Relaxed structures: P-3m1 SrZn2P2(0001) on P-3m1 SrMg2Bi2(0001)

4 cells of SrZn2P2(0001) on 3 of SrMg2Bi2(0001), with [2-1-10] along [1-100]; the film is strained by +2.1% and +2.1% in the plane and −1.1% along its normal. The learned potential PET-MAD placed the film on the substrate, for up to three pairs of terminations. DFT then relaxed up to 6 Å on each side of the interface, with the rest of the substrate held and the rest of the film rigid, and the same atoms of each slab alone.

The interface (18 Bi, 18 Mg, 32 P, 25 Sr and 32 Zn atoms), relaxed in r2SCAN+rVV10:
125
Lattice="0 8.3066 0 -7.1937 -4.1533 0 0 0 64" pbc="T T F"
Mg -4.798 -2.765 7.27
Mg -2.4 1.388 7.27
Mg -0.003 5.541 7.27
Bi -2.398 -1.383 7.842
Bi -4.796 2.771 7.842
Bi 0 2.771 7.842
Sr -7.19 -4.151 9.971
Sr -4.792 0.002 9.971
Sr -2.394 4.156 9.971
Bi -4.796 -2.769 12
Bi -2.398 1.384 12
Bi 0 5.538 12
Mg -2.398 -1.384 12.961
Mg -4.796 2.769 12.961
Mg 0 2.769 12.961
Mg -4.796 -2.769 14.951
Mg -2.398 1.384 14.951
Mg 0 5.538 14.951
Bi -2.398 -1.384 15.912
Bi -4.796 2.769 15.912
Bi 0 2.769 15.912
Sr -4.796 0 17.926
Sr 0 0 17.926
Sr -2.398 4.153 17.926
Bi -4.796 -2.769 19.939
Bi -2.398 1.384 19.939
Bi 0 5.538 19.939
Mg -2.398 -1.384 20.9
Mg -4.796 2.769 20.9
Mg 0 2.769 20.9
Mg -4.796 -2.769 22.89
Mg -2.398 1.384 22.89
Mg 0 5.538 22.89
Bi -2.398 -1.384 23.851
Bi -4.796 2.769 23.851
Bi 0 2.769 23.851
Sr 0 8.304 25.765
Sr -4.794 -0.001 25.911
Sr -2.399 4.148 25.905
Bi -2.212 1.356 27.89
Bi -4.908 5.381 27.889
Bi -0.082 5.708 27.892
Mg -2.692 -1.383 28.897
Mg -7.038 -1.139 28.887
Mg -4.656 2.497 28.902
Zn -1.557 1.644 30.658
Zn -4.999 4.69 30.651
Zn -0.641 6.116 30.656
Zn -4.79 -0.023 31.141
P -3.435 -1.968 31.393
P -7.161 -0.225 31.385
P -3.781 2.124 31.39
P -0.003 8.296 31.47
Sr -2.394 4.139 33.285
Sr -5.987 -2.133 33.449
Sr -2.361 0.013 33.444
Sr -6.029 2.081 33.441
P -4.791 -0.011 35.327
P -1.195 2.082 35.328
P -4.775 4.134 35.328
P -1.207 6.209 35.327
Zn -7.19 -0.014 35.984
Zn -3.593 2.062 35.984
Zn -7.19 4.139 35.984
Zn -3.593 6.216 35.984
Zn -4.79 -0.013 37.823
Zn -1.193 2.063 37.823
Zn -4.79 4.14 37.823
Zn -1.193 6.217 37.823
P -7.187 -0.013 38.476
P -3.59 2.063 38.476
P -7.187 4.14 38.476
P -3.59 6.217 38.476
Sr -5.989 -2.09 40.405
Sr -2.392 -0.013 40.405
Sr -5.989 2.064 40.405
Sr -2.392 4.14 40.405
P -4.791 -0.012 42.335
P -1.194 2.065 42.335
P -4.791 4.142 42.335
P -1.194 6.218 42.335
Zn -7.19 -0.014 42.985
Zn -3.593 2.062 42.985
Zn -7.19 4.139 42.985
Zn -3.593 6.216 42.985
Zn -4.79 -0.013 44.824
Zn -1.193 2.063 44.824
Zn -4.79 4.14 44.824
Zn -1.193 6.217 44.824
P -7.187 -0.013 45.477
P -3.59 2.063 45.477
P -7.187 4.14 45.477
P -3.59 6.217 45.477
Sr -5.989 -2.09 47.406
Sr -2.392 -0.013 47.406
Sr -5.989 2.064 47.406
Sr -2.392 4.14 47.406
P -4.791 -0.012 49.336
P -1.194 2.065 49.336
P -4.791 4.142 49.336
P -1.194 6.218 49.336
Zn -7.19 -0.014 49.986
Zn -3.593 2.062 49.986
Zn -7.19 4.139 49.986
Zn -3.593 6.216 49.986
Zn -4.79 -0.013 51.825
Zn -1.193 2.063 51.825
Zn -4.79 4.14 51.825
Zn -1.193 6.217 51.825
P -7.187 -0.014 52.475
P -3.59 2.063 52.475
P -7.187 4.14 52.475
P -3.59 6.216 52.475
Sr -5.989 -2.09 54.387
Sr -2.393 -0.013 54.387
Sr -5.989 2.063 54.387
Sr -2.393 4.14 54.387
P -4.792 -0.013 56.424
P -1.195 2.063 56.424
P -4.792 4.14 56.424
P -1.195 6.217 56.424
Zn -7.189 -0.012 56.752
Zn -3.592 2.065 56.752
Zn -7.189 4.141 56.752
Zn -3.592 6.218 56.752

The strained slab of P-3m1 SrZn2P2(0001) alone (32 P, 16 Sr and 32 Zn atoms), relaxed in r2SCAN+rVV10:
80
Lattice="0 8.3066 0 -7.1937 -4.1533 0 0 0 40.32" pbc="T T F"
Zn -4.795 -0.016 7.312
Zn -1.198 2.06 7.312
Zn -4.795 4.137 7.312
Zn -1.198 6.214 7.312
P -7.193 -0.017 7.64
P -3.596 2.059 7.64
P -7.193 4.136 7.64
P -3.596 6.213 7.64
Sr -5.993 -2.093 9.679
Sr -2.396 -0.016 9.679
Sr -5.993 2.061 9.679
Sr -2.396 4.137 9.679
P -4.791 -0.017 11.591
P -1.194 2.06 11.591
P -4.791 4.137 11.591
P -1.194 6.213 11.591
Zn -7.189 -0.017 12.239
Zn -3.592 2.06 12.239
Zn -7.189 4.137 12.239
Zn -3.592 6.213 12.239
Zn -4.788 -0.016 14.079
Zn -1.191 2.061 14.079
Zn -4.788 4.138 14.079
Zn -1.191 6.214 14.079
P -7.186 -0.016 14.732
P -3.589 2.061 14.732
P -7.186 4.137 14.732
P -3.589 6.214 14.732
Sr -5.988 -2.092 16.661
Sr -2.391 -0.016 16.661
Sr -5.988 2.061 16.661
Sr -2.391 4.138 16.661
P -4.79 -0.014 18.59
P -1.193 2.062 18.59
P -4.79 4.139 18.59
P -1.193 6.216 18.59
Zn -7.189 -0.017 19.241
Zn -3.592 2.06 19.241
Zn -7.189 4.137 19.241
Zn -3.592 6.213 19.241
Zn -4.788 -0.016 21.08
Zn -1.191 2.061 21.08
Zn -4.788 4.138 21.08
Zn -1.191 6.214 21.08
P -7.186 -0.016 21.733
P -3.589 2.061 21.733
P -7.186 4.137 21.733
P -3.589 6.214 21.733
Sr -5.988 -2.092 23.662
Sr -2.391 -0.016 23.662
Sr -5.988 2.061 23.662
Sr -2.391 4.138 23.662
P -4.79 -0.014 25.591
P -1.193 2.062 25.591
P -4.79 4.139 25.591
P -1.193 6.216 25.591
Zn -7.189 -0.017 26.242
Zn -3.592 2.06 26.242
Zn -7.189 4.137 26.242
Zn -3.592 6.213 26.242
Zn -4.788 -0.016 28.081
Zn -1.191 2.061 28.081
Zn -4.788 4.138 28.081
Zn -1.191 6.214 28.081
P -7.186 -0.016 28.73
P -3.589 2.06 28.73
P -7.186 4.137 28.73
P -3.589 6.214 28.73
Sr -5.988 -2.093 30.642
Sr -2.391 -0.016 30.642
Sr -5.988 2.061 30.642
Sr -2.391 4.137 30.642
P -4.79 -0.016 32.68
P -1.194 2.061 32.68
P -4.79 4.137 32.68
P -1.194 6.214 32.68
Zn -7.187 -0.015 33.008
Zn -3.59 2.062 33.008
Zn -7.187 4.139 33.008
Zn -3.59 6.215 33.008
